Relaxed point defects in AgIn2AsSe2 (I-4m2)

Each is one defect in a periodic cell, named by the atoms that it adds and removes. Nearby atoms may have rearranged, and its site needn't be the most stable one. Unless it was free, the lattice is the bulk crystal's, which may come from another functional.

One Se vacancy (Ag9As9In18Se17, charge +2), relaxed in r2SCAN+rVV10:
53
Lattice="12.7423 0 0 0 12.7423 0 6.3712 6.3712 9.246" pbc="T T T"
Ag 4.141 0.046 0.045
Ag 4.168 4.043 0.08
Ag 8.498 4.021 0.075
Ag 8.498 12.794 0.101
Ag 12.703 8.43 0.157
Se 2.073 4.245 1.536
Se 6.373 4.186 1.536
Se 10.652 4.241 1.536
Se 2.241 8.513 1.525
Se 10.498 8.516 1.533
Se 2.067 12.793 1.541
Se 6.349 12.835 1.539
Se 10.673 12.804 1.535
In 2.101 6.365 3.033
In 10.641 6.362 3.029
In 2.107 10.657 3.022
In 10.659 10.667 3.014
In 10.656 2.146 3.108
In 14.868 2.144 3.099
In 6.398 14.877 3.182
In 6.37 5.919 3.408
In 6.375 11.094 3.406
As 4.188 6.406 4.645
As 8.564 6.402 4.638
As 12.745 6.388 4.576
As 4.189 10.637 4.64
As 8.575 10.637 4.619
As 12.755 10.619 4.568
As 12.767 14.88 4.648
As 4.233 14.892 4.655
As 8.556 14.887 4.665
In 12.758 4.273 6.125
In 12.754 8.503 6.092
In 12.754 12.732 6.113
In 4.305 8.523 6.187
In 8.476 8.525 6.179
In 8.543 12.759 6.201
In 16.969 12.775 6.203
In 8.541 17.011 6.205
In 16.977 17.008 6.203
Se 14.875 8.447 7.631
Se 10.648 8.468 7.635
Se 6.397 8.504 7.727
Se 14.835 12.542 7.707
Se 10.68 12.559 7.707
Se 6.39 12.807 7.694
Se 6.391 16.911 7.696
Se 10.676 17.082 7.732
Se 14.848 17.121 7.726
Ag 10.193 14.796 8.748
Ag 15.247 14.81 8.727
Ag 19.06 10.651 9.177
Ag 6.33 19.016 9.16

One Se vacancy (Ag9As9In18Se17, charge -2), relaxed in r2SCAN+rVV10:
53
Lattice="12.7423 0 0 0 12.7423 0 6.3712 6.3712 9.246" pbc="T T T"
Ag 12.668 8.404 0.211
Ag 4.955 8.44 0.75
Ag 7.732 8.415 0.749
Se 6.343 12.886 1.412
Se 6.374 4.084 1.467
Se 2.106 4.249 1.541
Se 2.327 8.532 1.542
Se 2.101 12.75 1.538
Se 10.612 4.252 1.552
Se 10.409 8.538 1.588
Se 10.57 12.751 1.561
In 6.416 6.52 2.458
In 6.395 10.409 2.49
In 2.215 6.369 3.112
In 10.569 6.366 3.132
In 6.395 14.813 3.109
In 2.164 14.864 3.094
In 10.622 14.869 3.109
In 2.22 10.659 3.162
In 10.555 10.666 3.197
As 4.449 6.346 4.462
As 8.35 6.355 4.502
As 4.457 10.704 4.506
As 8.328 10.697 4.55
As 12.77 6.385 4.598
As 12.77 14.852 4.636
As 12.769 10.681 4.652
As 4.272 14.836 4.653
As 8.516 14.847 4.666
In 4.311 8.516 5.958
In 8.474 8.52 5.998
In 4.271 4.273 6.121
In 8.505 4.271 6.148
In 12.765 8.516 6.138
In 12.772 4.254 6.171
In 8.554 12.713 6.242
In 16.932 12.69 6.236
In 12.77 12.774 6.3
Se 6.384 8.442 7.621
Se 10.579 8.51 7.601
Se 14.965 8.512 7.586
Se 6.385 12.779 7.748
Se 10.659 16.837 7.737
Se 14.887 16.844 7.729
Se 6.389 16.91 7.715
Se 10.667 12.95 7.872
Se 14.851 12.983 7.904
Ag 10.528 6.3 9.127
Ag 14.799 6.305 9.108
Ag 14.822 10.635 9.133
Ag 19.049 10.531 9.176
Ag 10.569 10.628 9.168
Ag 19.017 19.036 9.225

One Se vacancy (Ag9As9In18Se17, charge -1, atomic moments summing to 0.6 μB), relaxed in r2SCAN+rVV10:
53
Lattice="12.7423 0 0 0 12.7423 0 6.3712 6.3712 9.246" pbc="T T T"
Ag 12.668 8.434 0.203
Ag 4.963 8.439 0.74
Ag 7.737 8.405 0.778
Se 6.347 12.805 1.412
Se 6.364 4.122 1.464
Se 2.109 4.251 1.532
Se 10.602 4.251 1.54
Se 2.332 8.531 1.521
Se 2.11 12.755 1.53
Se 10.573 12.755 1.543
Se 10.412 8.532 1.574
In 6.416 6.508 2.605
In 6.393 10.404 2.61
In 2.143 2.125 3.083
In 2.199 6.374 3.092
In 10.599 6.362 3.114
In 2.199 10.657 3.134
In 6.388 14.797 3.09
In 10.638 14.868 3.091
In 10.584 10.668 3.162
As 4.412 6.352 4.483
As 8.397 6.359 4.516
As 4.411 10.685 4.527
As 8.375 10.676 4.549
As 12.776 6.383 4.598
As 12.77 10.675 4.645
As 4.262 14.85 4.632
As 8.518 14.857 4.637
As 12.764 14.863 4.634
In 4.31 8.507 5.991
In 8.478 8.513 6.022
In 4.268 4.263 6.134
In 12.765 8.512 6.131
In 8.5 4.258 6.153
In 12.771 4.257 6.173
In 8.518 12.745 6.219
In 16.964 12.729 6.224
In 12.761 12.778 6.273
Se 6.389 8.451 7.627
Se 10.592 8.512 7.607
Se 14.954 8.51 7.594
Se 10.656 16.834 7.741
Se 14.886 16.837 7.731
Se 6.387 16.925 7.713
Se 6.384 12.787 7.761
Se 10.654 12.949 7.853
Se 14.857 12.961 7.869
Ag 10.519 6.306 9.111
Ag 14.807 6.31 9.097
Ag 14.815 10.63 9.13
Ag 19.047 10.531 9.188
Ag 10.554 10.632 9.153
Ag 19.031 19.047 9.229

One As vacancy (Ag9As8In18Se18, charge -3), relaxed in r2SCAN+rVV10:
53
Lattice="12.7423 0 0 0 12.7423 0 6.3712 6.3712 9.246" pbc="T T T"
Ag 4.251 4.081 0.035
Ag 8.545 4.303 0
Ag 12.72 8.471 -0.001
Ag 12.607 4.257 0.078
Ag 12.784 12.649 0.117
Se 2.128 4.444 1.486
Se 6.371 8.509 1.509
Se 10.542 12.607 1.47
Se 6.422 4.262 1.565
Se 10.628 8.397 1.595
Se 2.134 8.651 1.592
Se 6.305 12.766 1.564
Se 10.603 4.081 1.727
Se 2.144 12.956 1.692
In 6.4 6.399 3.095
In 14.825 6.487 3.098
In 6.356 10.618 3.085
In 10.669 10.56 3.101
In 14.757 10.782 3.14
In 10.735 6.271 3.154
In 11.28 14.487 3.247
In 6.411 14.873 3.174
In 14.277 2.478 3.281
As 8.724 14.805 4.478
As 4.114 14.93 4.486
As 8.538 6.341 4.624
As 4.27 6.391 4.622
As 8.489 10.611 4.62
As 4.222 10.661 4.616
As 12.811 6.237 4.753
As 12.682 10.849 4.76
In 12.361 13.407 5.986
In 13.098 16.397 5.955
In 4.281 8.523 6.147
In 12.757 8.537 6.063
In 8.435 12.793 6.138
In 16.892 12.858 6.087
In 4.367 16.944 6.141
In 8.66 16.877 6.101
In 8.495 8.475 6.153
Se 14.698 12.722 7.507
Se 10.834 17.006 7.547
Se 6.275 12.752 7.648
Se 6.529 16.999 7.65
Se 10.647 8.421 7.669
Se 6.389 8.496 7.734
Se 14.885 8.55 7.677
Se 10.483 12.669 7.767
Se 15.064 16.98 7.753
Ag 10.524 14.906 9.125
Ag 14.701 6.369 9.184
Ag 14.872 14.714 9.168
Ag 10.451 18.942 9.244

One As vacancy (Ag9As8In18Se18, charge +1), relaxed in r2SCAN+rVV10:
53
Lattice="12.7423 0 0 0 12.7423 0 6.3712 6.3712 9.246" pbc="T T T"
Ag 8.59 4.348 0.012
Ag 4.142 8.212 0.042
Ag 12.565 12.639 0.038
Ag 4.192 4.234 0.067
Ag 8.408 8.238 0.089
Se 6.424 4.31 1.518
Se 10.605 8.428 1.544
Se 2.043 8.454 1.536
Se 2.093 12.716 1.477
Se 6.375 12.761 1.541
Se 2.041 4.254 1.552
Se 6.31 8.496 1.567
Se 10.524 12.794 1.608
Se 10.661 4.133 1.7
In 2.156 2.074 2.995
In 6.471 2.163 3.042
In 10.619 10.588 3.03
In 10.601 6.327 3.115
In 2.168 6.363 3.117
In 6.408 6.387 3.121
In 2.149 10.59 3.051
In 6.408 10.623 3.093
In 11.085 14.735 3.35
As 12.754 10.735 4.544
As 4.273 6.404 4.644
As 12.759 6.49 4.641
As 4.265 10.629 4.587
As 8.527 10.623 4.61
As 4.263 14.891 4.577
As 8.651 14.871 4.559
As 8.515 6.384 4.677
In 12.689 13.052 5.828
In 4.253 4.267 6.133
In 4.245 12.754 6.106
In 8.498 12.774 6.111
In 8.483 16.952 6.13
In 4.272 8.54 6.166
In 8.502 8.531 6.172
In 12.775 8.685 6.17
In 12.725 4.78 6.57
Se 14.775 12.769 7.516
Se 6.369 12.69 7.638
Se 10.705 12.689 7.553
Se 6.386 8.443 7.712
Se 10.656 8.54 7.705
Se 14.896 8.571 7.724
Se 14.899 16.848 7.746
Se 6.367 16.955 7.68
Se 10.575 16.854 7.784
Ag 14.774 6.319 9.136
Ag 10.622 6.343 9.189
Ag 18.951 10.561 9.214
Ag 19.008 14.771 9.176

One As vacancy (Ag9As8In18Se18, charge -1), relaxed in r2SCAN+rVV10:
53
Lattice="12.7423 0 0 0 12.7423 0 6.3712 6.3712 9.246" pbc="T T T"
Ag 4.243 4.149 0.032
Ag 8.563 8.45 0.039
Ag 12.675 12.625 0.03
Se 2.122 4.281 1.523
Se 10.636 4.292 1.549
Se 6.373 8.503 1.51
Se 2.161 12.687 1.473
Se 10.565 12.737 1.544
Se 6.399 4.266 1.572
Se 2.087 8.488 1.636
Se 6.392 12.767 1.596
Se 10.695 8.513 1.663
In 11.218 2.114 3.01
In 14.288 2.075 2.955
In 14.798 6.333 3.148
In 6.372 6.405 3.097
In 6.381 10.597 3.09
In 14.795 10.649 3.128
In 10.685 6.358 3.171
In 10.702 10.67 3.164
In 6.368 14.889 3.151
As 8.769 14.885 4.449
As 4.004 14.87 4.457
As 4.243 6.364 4.624
As 8.501 6.367 4.633
As 4.247 10.624 4.606
As 8.511 10.632 4.621
As 12.747 6.126 4.784
As 12.763 10.893 4.785
In 4.284 8.497 6.144
In 8.473 8.502 6.149
In 12.771 8.496 6.088
In 4.241 12.808 6.067
In 8.552 12.827 6.072
In 4.212 16.917 6.097
In 8.528 16.914 6.109
In 12.739 13.344 6.225
In 12.696 16.414 6.279
Se 10.647 8.512 7.641
Se 6.395 12.819 7.575
Se 6.368 16.951 7.605
Se 6.381 8.498 7.734
Se 14.886 8.526 7.669
Se 10.619 12.693 7.691
Se 14.915 12.757 7.686
Se 14.9 16.977 7.719
Se 10.568 17.022 7.765
Ag 10.676 6.423 9.241
Ag 14.763 6.362 9.194
Ag 14.856 10.615 9.244
Ag 19.079 10.693 9.207
Ag 10.502 14.797 9.213
Ag 19.084 14.834 9.244

One As vacancy (Ag9As8In18Se18, charge -2, atomic moments summing to 0.6 μB), relaxed in r2SCAN+rVV10:
53
Lattice="12.7423 0 0 0 12.7423 0 6.3712 6.3712 9.246" pbc="T T T"
Ag 4.241 4.102 0.031
Ag 12.649 4.294 0.016
Ag 12.722 8.479 0.001
Ag 12.733 12.64 0.079
Se 2.121 4.378 1.497
Se 6.375 8.5 1.512
Se 10.546 12.669 1.497
Se 10.608 4.179 1.634
Se 6.401 4.251 1.573
Se 10.665 8.459 1.628
Se 2.118 8.589 1.613
Se 6.333 12.76 1.582
Se 2.144 12.853 1.601
In 14.285 2.302 3.141
In 6.392 6.394 3.095
In 14.823 6.425 3.114
In 6.358 10.6 3.09
In 10.674 10.621 3.129
In 14.772 10.733 3.134
In 11.243 14.683 3.117
In 10.712 6.315 3.156
In 6.392 14.871 3.17
As 8.75 14.832 4.47
As 4.063 14.908 4.486
As 8.524 6.344 4.625
As 4.262 6.383 4.621
As 4.227 10.647 4.617
As 8.492 10.607 4.62
As 12.789 6.187 4.753
As 12.713 10.875 4.767
In 4.28 8.512 6.148
In 12.761 8.518 6.068
In 4.197 12.837 6.088
In 8.498 12.792 6.107
In 12.56 13.368 6.117
In 12.922 16.406 6.091
In 4.297 16.943 6.126
In 8.605 16.887 6.106
In 8.484 8.475 6.151
Se 14.799 12.733 7.601
Se 6.341 12.793 7.616
Se 6.461 16.984 7.627
Se 10.73 17.003 7.633
Se 6.384 8.499 7.733
Se 10.647 8.455 7.653
Se 14.879 8.528 7.669
Se 10.547 12.673 7.738
Se 14.992 16.981 7.741
Ag 14.717 6.365 9.198
Ag 14.867 10.628 9.244
Ag 14.909 14.768 9.227
Ag 10.516 14.854 9.165
Ag 10.551 19.041 9.238

One As vacancy (Ag9As8In18Se18, charge -4, atomic moments summing to 0.6 μB), relaxed in r2SCAN+rVV10:
53
Lattice="12.7423 0 0 0 12.7423 0 6.3712 6.3712 9.246" pbc="T T T"
Ag 4.211 4.047 0.054
Ag 12.601 4.254 0.089
Ag 12.731 12.653 0.155
Se 2.106 4.399 1.528
Se 6.375 8.5 1.509
Se 10.489 12.67 1.49
Se 6.395 4.247 1.576
Se 10.629 8.469 1.568
Se 2.166 8.642 1.59
Se 6.276 12.762 1.568
Se 10.562 4.171 1.693
Se 2.125 12.943 1.687
In 10.73 6.336 3.123
In 6.389 6.388 3.096
In 14.806 6.475 3.096
In 6.364 10.614 3.081
In 10.675 10.615 3.09
In 14.767 10.777 3.139
In 6.438 14.862 3.204
In 11.295 14.603 3.26
In 14.278 2.413 3.365
As 8.748 14.813 4.49
As 4.148 14.905 4.497
As 4.256 6.377 4.623
As 8.536 6.354 4.615
As 8.498 10.617 4.62
As 4.237 10.661 4.624
As 12.782 6.266 4.74
As 12.693 10.867 4.747
In 13.029 16.398 5.875
In 12.735 8.558 6.033
In 12.49 13.414 5.971
In 4.267 8.514 6.144
In 8.499 12.797 6.147
In 4.22 12.855 6.116
In 4.354 16.924 6.147
In 8.653 16.885 6.101
In 8.49 8.48 6.157
Se 14.795 12.685 7.542
Se 10.819 16.987 7.552
Se 10.637 8.394 7.671
Se 6.377 8.497 7.733
Se 14.866 8.524 7.66
Se 10.555 12.618 7.743
Se 6.353 12.754 7.672
Se 6.52 17.032 7.653
Se 15.017 16.967 7.71
Ag 10.528 14.852 9.09
Ag 14.663 6.339 9.171
Ag 14.879 10.637 9.244
Ag 14.87 14.719 9.153
Ag 6.373 14.869 9.245
Ag 10.406 18.896 9.244

One In vacancy (Ag9As9In17Se18, charge -3), loosely relaxed in r2SCAN+rVV10:
53
Lattice="12.7423 0 0 0 12.7423 0 6.3712 6.3712 9.246" pbc="T T T"
Ag 12.727 4.203 0.047
Ag 12.714 8.468 0.095
Ag 12.683 12.684 0.102
Se 6.355 4.253 1.49
Se 6.354 8.487 1.485
Se 6.341 12.742 1.535
Se 2.181 4.275 1.58
Se 10.607 4.282 1.582
Se 2.181 8.578 1.604
Se 10.592 8.584 1.617
Se 2.138 12.766 1.597
Se 10.535 12.769 1.579
In 6.378 6.368 3.045
In 6.362 2.143 3.074
In 10.67 6.418 3.108
In 14.84 6.415 3.098
In 6.357 10.587 3.072
In 10.784 10.69 3.237
In 10.754 14.894 3.16
In 14.736 14.896 3.18
In 14.685 10.673 3.255
As 4.266 6.385 4.616
As 8.5 6.387 4.612
As 4.251 10.665 4.617
As 8.496 10.655 4.591
As 4.251 14.831 4.608
As 8.505 14.854 4.579
As 12.758 6.435 4.693
As 12.735 14.545 4.8
As 12.722 11.113 4.96
In 12.745 16.852 6.023
In 4.258 4.218 6.121
In 8.5 4.222 6.123
In 4.261 8.537 6.135
In 8.509 8.542 6.134
In 12.748 8.733 6.075
In 8.593 12.751 6.207
In 17.01 12.741 6.265
Se 10.852 12.695 7.381
Se 14.816 12.689 7.509
Se 6.391 8.476 7.7
Se 10.632 8.473 7.684
Se 14.88 8.474 7.674
Se 6.456 12.766 7.731
Se 10.631 16.911 7.657
Se 14.872 16.91 7.65
Se 6.384 17.001 7.69
Ag 10.506 10.742 9.062
Ag 14.851 10.684 9.149
Ag 10.503 14.561 9.111
Ag 14.854 14.621 9.179
Ag 10.534 19.004 9.199
Ag 14.779 19.007 9.176

One In vacancy (Ag9As9In17Se18, charge -2, atomic moments summing to 0.7 μB), loosely relaxed in r2SCAN+rVV10:
53
Lattice="12.7423 0 0 0 12.7423 0 6.3712 6.3712 9.246" pbc="T T T"
Ag 12.739 4.214 0.031
Ag 12.719 8.479 0.096
Ag 12.683 12.692 0.097
Se 6.36 4.261 1.491
Se 6.362 8.485 1.475
Se 6.34 12.742 1.525
Se 2.168 4.258 1.585
Se 10.629 4.28 1.582
Se 2.182 8.565 1.601
Se 10.598 8.58 1.617
Se 2.141 12.754 1.58
Se 10.536 12.769 1.567
In 6.355 2.131 3.065
In 6.379 6.378 3.051
In 10.658 6.42 3.114
In 14.844 6.406 3.099
In 6.357 10.581 3.065
In 10.77 10.687 3.229
In 14.689 10.664 3.24
In 10.712 14.873 3.155
In 14.745 14.863 3.173
As 4.265 6.383 4.619
As 8.497 6.385 4.619
As 4.25 10.657 4.607
As 8.492 10.652 4.588
As 4.247 14.838 4.609
As 8.489 14.855 4.589
As 12.755 6.415 4.693
As 12.722 14.543 4.793
As 12.719 11.096 4.936
In 4.263 4.221 6.128
In 8.488 4.224 6.13
In 4.271 8.537 6.134
In 8.497 8.541 6.134
In 12.738 8.714 6.069
In 12.733 16.842 6.05
In 8.583 12.74 6.204
In 17.033 12.738 6.237
Se 10.858 12.702 7.378
Se 14.859 12.685 7.553
Se 6.389 8.48 7.705
Se 10.626 8.505 7.689
Se 14.88 8.497 7.675
Se 6.453 12.776 7.734
Se 10.617 16.914 7.675
Se 14.87 16.924 7.661
Se 6.379 17.003 7.7
Ag 10.51 10.761 9.084
Ag 10.507 14.566 9.106
Ag 14.872 10.666 9.185
Ag 14.875 14.649 9.172
Ag 10.541 19.027 9.188
Ag 14.779 19.032 9.174

One interstitial Se atom (Ag9As9In18Se19, charge -2), loosely relaxed in r2SCAN+rVV10:
55
Lattice="12.7423 0 0 0 12.7423 0 6.3712 6.3712 9.246" pbc="T T T"
Ag 8.199 8.162 0.009
Ag 0.149 8.474 0.045
Ag 12.707 0.093 0.114
Ag 4.212 12.565 0.118
Ag 8.216 3.922 0.171
Ag 4.295 8.276 0.178
Se 10.48 9.302 0.829
Se 10.495 4.263 1.395
Se 6.025 4.133 1.474
Se 2.025 4.242 1.63
Se 6.401 12.738 1.593
Se 10.595 13.06 1.578
Se 2.193 8.445 1.719
Se 2.128 12.778 1.673
Se 6.343 8.367 1.79
In 11.525 6.863 1.967
In 10.622 10.799 2.907
In 6.346 14.863 3.131
In 10.579 2.356 3.161
In 6.496 6.08 3.202
In 6.47 10.616 3.156
In 14.877 10.617 3.179
In 14.788 14.897 3.228
In 14.866 6.289 3.316
Se 9.354 7.863 3.826
As 8.92 5.498 4.016
As 12.565 6.232 4.519
As 4.308 10.643 4.65
As 12.669 10.589 4.572
As 8.598 10.985 4.616
As 4.342 6.3 4.724
As 4.225 14.902 4.719
As 8.434 15.22 4.686
As 12.675 14.967 4.76
In 12.741 8.353 6
In 4.333 8.494 6.138
In 8.704 8.828 6.133
In 12.686 12.726 6.101
In 8.466 13.081 6.126
In 16.951 12.758 6.206
In 12.782 4.394 6.35
In 8.519 4.665 6.413
In 16.98 16.989 6.35
Se 6.55 8.458 7.572
Se 14.887 8.474 7.567
Se 10.709 8.33 7.709
Se 14.793 12.523 7.682
Se 10.571 12.728 7.676
Se 6.386 12.755 7.688
Se 6.417 17.082 7.836
Se 10.617 16.825 7.871
Se 14.864 16.916 7.897
Ag 10.237 10.493 9.044
Ag 14.854 6.422 9.224
Ag 19.01 10.502 9.214

One interstitial Se atom (Ag9As9In18Se19, charge -1, atomic moments summing to 0.7 μB), loosely relaxed in r2SCAN+rVV10:
55
Lattice="12.7423 0 0 0 12.7423 0 6.3712 6.3712 9.246" pbc="T T T"
Ag 8.297 4.064 0.119
Ag 4.287 8.36 0.134
Ag 12.68 12.668 0.106
Ag 4.238 12.561 0.184
Ag 12.761 8.265 0.251
Se 10.446 9.227 0.965
Se 10.613 4.383 1.347
Se 6.092 4.128 1.437
Se 10.56 13.077 1.521
Se 2.053 4.248 1.608
Se 6.441 12.712 1.595
Se 2.112 12.756 1.643
Se 2.193 8.442 1.695
Se 6.327 8.363 1.767
In 11.274 6.875 2.263
In 10.61 10.876 2.952
In 10.552 2.408 3.084
In 6.365 14.856 3.099
In 6.497 6.072 3.164
In 6.466 10.592 3.157
In 14.891 10.616 3.173
In 14.835 14.888 3.18
In 14.978 6.292 3.268
Se 9.24 7.865 3.933
As 8.856 5.477 4.128
As 12.704 6.36 4.524
As 12.682 10.639 4.571
As 8.576 11.006 4.648
As 12.669 14.933 4.643
As 4.394 6.283 4.734
As 4.313 10.629 4.657
As 4.248 14.869 4.685
As 8.443 15.238 4.657
In 4.35 8.484 6.142
In 12.787 8.461 6.052
In 12.676 12.763 6.115
In 8.462 13.119 6.138
In 12.686 4.327 6.167
In 16.964 12.747 6.207
In 8.74 8.927 6.254
In 16.988 16.941 6.318
In 8.439 4.614 6.492
Se 6.576 8.314 7.568
Se 14.929 8.505 7.608
Se 10.765 8.322 7.742
Se 14.792 12.61 7.675
Se 6.391 12.72 7.705
Se 10.57 12.761 7.683
Se 14.782 16.944 7.728
Se 10.647 16.897 7.829
Se 6.364 16.883 7.9
Ag 10.284 10.509 9.037
Ag 6.346 10.389 9.116
Ag 14.83 6.357 9.16
Ag 14.493 14.687 9.163

One interstitial As atom (Ag9As10In18Se18, charge +1), relaxed in r2SCAN+rVV10:
55
Lattice="12.7423 0 0 0 12.7423 0 6.3712 6.3712 9.246" pbc="T T T"
Ag 4.108 8.422 0.022
Ag 12.601 8.408 0.047
Ag 4.116 12.727 0.018
Ag 8.467 4.221 0.177
As 9.111 10.623 0.84
Se 6.354 8.357 1.443
Se 6.358 12.929 1.424
Se 2.095 4.269 1.548
Se 6.309 4.276 1.548
Se 10.672 4.25 1.594
Se 2.051 8.503 1.57
Se 2.049 12.761 1.567
Se 10.601 8.512 1.69
Se 10.647 12.707 1.652
In 6.86 10.64 2.699
In 6.316 2.18 3.093
In 14.832 2.153 3.083
In 6.355 6.347 3.109
In 14.866 6.368 3.094
In 2.375 10.628 3.069
In 10.574 6.313 3.189
In 10.524 14.903 3.157
In 10.851 10.6 3.377
As 4.636 10.625 4.375
As 4.237 6.394 4.638
As 12.746 6.399 4.634
As 12.706 14.842 4.613
As 4.201 14.864 4.628
As 8.448 6.366 4.683
As 8.602 10.616 4.688
As 13.035 10.621 4.692
As 8.414 14.873 4.664
In 4.381 8.597 6.036
In 4.365 12.653 6.026
In 12.522 4.249 6.067
In 4.298 4.251 6.129
In 8.534 8.489 6.208
In 12.803 8.495 6.199
In 8.527 12.747 6.189
In 12.797 12.75 6.184
In 8.438 16.986 6.196
Se 15.007 8.677 7.624
Se 15 12.592 7.612
Se 14.76 17.044 7.576
Se 6.394 8.472 7.713
Se 10.678 8.497 7.713
Se 6.392 12.744 7.695
Se 10.673 12.742 7.693
Se 6.331 16.936 7.742
Se 10.546 16.984 7.746
Ag 14.787 6.566 9.035
Ag 14.735 14.672 9.027
Ag 10.524 10.591 9.226
Ag 19.074 10.582 9.209
Ag 19.021 19.05 9.227

One interstitial As atom (Ag9As10In18Se18, charge +3), loosely relaxed in r2SCAN+rVV10:
55
Lattice="12.7423 0 0 0 12.7423 0 6.3712 6.3712 9.246" pbc="T T T"
Ag 4.137 4.206 0.04
Ag 8.413 3.851 0.243
Ag 12.616 8.504 0.152
Ag 8.458 12.408 0.357
As 8.558 9.624 0.763
Se 2.164 8.558 1.503
Se 2.072 4.243 1.566
Se 6.283 4.244 1.607
Se 10.654 4.169 1.565
Se 6.469 8.636 1.598
Se 10.725 12.69 1.629
Se 2.112 12.758 1.586
Se 6.251 12.77 1.627
Se 10.553 8.548 1.761
In 2.162 6.397 3.007
In 6.496 6.326 3.133
In 2.136 10.638 3.091
In 14.875 14.877 3.101
In 10.556 6.205 3.16
In 10.63 14.824 3.156
In 6.405 14.879 3.178
In 6.323 10.761 3.304
In 10.68 10.739 3.374
As 4.302 6.522 4.514
As 12.757 6.482 4.503
As 8.516 6.38 4.739
As 4.178 10.599 4.742
As 12.853 10.574 4.744
As 12.784 14.801 4.678
As 4.232 14.852 4.67
As 8.525 14.868 4.695
As 8.485 10.684 4.76
In 12.566 4.326 5.927
In 4.42 4.365 5.959
In 8.506 8.53 6.233
In 4.299 12.734 6.237
In 8.491 16.969 6.241
In 12.768 8.434 6.261
In 17.004 8.468 6.273
In 12.735 12.685 6.257
In 8.504 12.802 6.3
Se 14.843 17.427 7.33
Se 10.639 8.519 7.74
Ag 14.857 14.953 7.665
Se 6.334 16.947 7.711
Se 10.666 17.052 7.697
Se 14.888 8.254 7.83
Se 6.395 8.455 7.762
Se 14.901 12.498 7.834
Se 6.37 12.805 7.817
Se 10.654 12.755 7.813
Ag 10.503 6.377 9.239
Ag 19.068 10.585 9.207
Ag 10.641 14.917 9.216
Ag 6.379 19.019 9.242

One interstitial As atom (Ag9As10In18Se18, charge -1), loosely relaxed in r2SCAN+rVV10:
55
Lattice="12.7423 0 0 0 12.7423 0 6.3712 6.3712 9.246" pbc="T T T"
Ag 0.505 8.458 0.021
Ag 9.225 8.489 0.037
Se 5.722 9.506 0.013
Ag 12.66 4.136 0.079
Ag 4.076 12.781 0.115
Ag 4.12 4.137 0.176
Ag 8.503 12.699 0.191
Se 6.405 4.124 1.519
As 7.171 8.46 1.603
Se 6.321 12.645 1.561
Se 2.046 4.212 1.706
Se 10.607 4.266 1.667
Se 2.032 12.729 1.701
Se 10.708 12.767 1.683
Se 2.471 8.416 1.778
Se 11.187 8.502 1.757
In 6.178 6.399 2.797
In 6.408 14.739 3.049
In 6.498 10.484 3.105
In 10.73 10.634 3.236
In 14.935 10.593 3.216
In 10.666 14.893 3.224
In 14.76 6.304 3.312
In 10.713 6.36 3.272
In 14.856 14.837 3.263
As 8.357 6.574 4.395
As 4.3 6.33 4.614
As 4.326 14.815 4.649
As 8.476 14.866 4.637
As 4.38 10.587 4.667
As 8.578 10.705 4.712
As 12.847 10.573 4.792
As 12.754 14.866 4.839
As 12.739 6.121 4.94
In 8.276 4.432 5.828
In 4.366 16.959 6.13
In 4.33 8.44 6.172
In 12.807 8.379 6.232
In 8.558 8.515 6.159
In 4.329 12.706 6.202
In 12.787 12.706 6.309
In 8.548 12.794 6.255
In 12.784 16.697 6.747
Se 10.271 17.405 7.391
Se 14.973 8.415 7.747
Se 6.447 8.458 7.728
Se 10.65 8.522 7.742
Se 6.449 16.94 7.677
Se 6.43 12.707 7.797
Se 10.631 12.664 7.827
Se 14.99 12.78 7.791
Se 15.186 17.027 7.817
Ag 9.684 15.031 8.465
Ag 14.879 10.553 9.22
Ag 19.055 19.009 9.227

One interstitial As atom (Ag9As10In18Se18, charge -3), loosely relaxed in r2SCAN+rVV10:
55
Lattice="12.7423 0 0 0 12.7423 0 6.3712 6.3712 9.246" pbc="T T T"
Ag 8.422 4.223 0.101
Ag 3.698 8.433 0.141
Se 10.921 9.304 0.134
Ag 8.375 12.691 0.122
Ag 12.722 12.804 0.093
Ag 4.104 4.2 0.168
Ag 8.285 8.557 0.219
Ag 12.509 4.269 0.289
Se 6.005 8.536 1.641
Se 10.608 12.549 1.559
Se 6.294 4.319 1.696
In 12.017 6.749 1.66
Se 2.174 12.779 1.674
Se 6.248 12.804 1.674
Se 10.399 4.176 1.827
Se 2.062 4.256 1.784
Se 1.85 8.438 1.952
As 9.599 7.665 2.356
In 10.57 10.131 2.844
In 10.669 14.676 2.989
In 6.326 10.642 3.203
In 6.367 14.924 3.237
In 6.296 6.441 3.288
In 14.831 10.689 3.257
In 14.905 14.855 3.278
In 14.848 6.238 3.556
As 8.654 6.607 4.433
As 12.439 6.331 4.546
As 12.597 10.54 4.621
As 8.554 10.675 4.575
As 8.591 14.855 4.604
As 12.7 14.79 4.681
As 4.212 10.6 4.782
As 4.28 14.929 4.852
As 4.284 6.205 4.987
In 8.856 4.394 5.846
In 12.667 4.282 6.098
In 8.528 12.747 6.135
In 12.701 8.371 6.151
In 8.433 8.572 6.165
In 12.66 12.654 6.191
In 16.956 8.455 6.313
In 16.947 12.743 6.272
In 17.097 16.803 6.755
Se 6.861 17.333 7.495
Se 10.564 8.551 7.742
Se 6.43 12.665 7.683
Se 10.632 16.868 7.75
Se 14.644 17.013 7.735
Se 14.785 8.495 7.785
Se 6.379 8.633 7.828
Se 10.57 12.736 7.797
Se 14.772 12.775 7.773
Ag 7.13 15.022 8.715
Ag 10.527 6.312 9.155
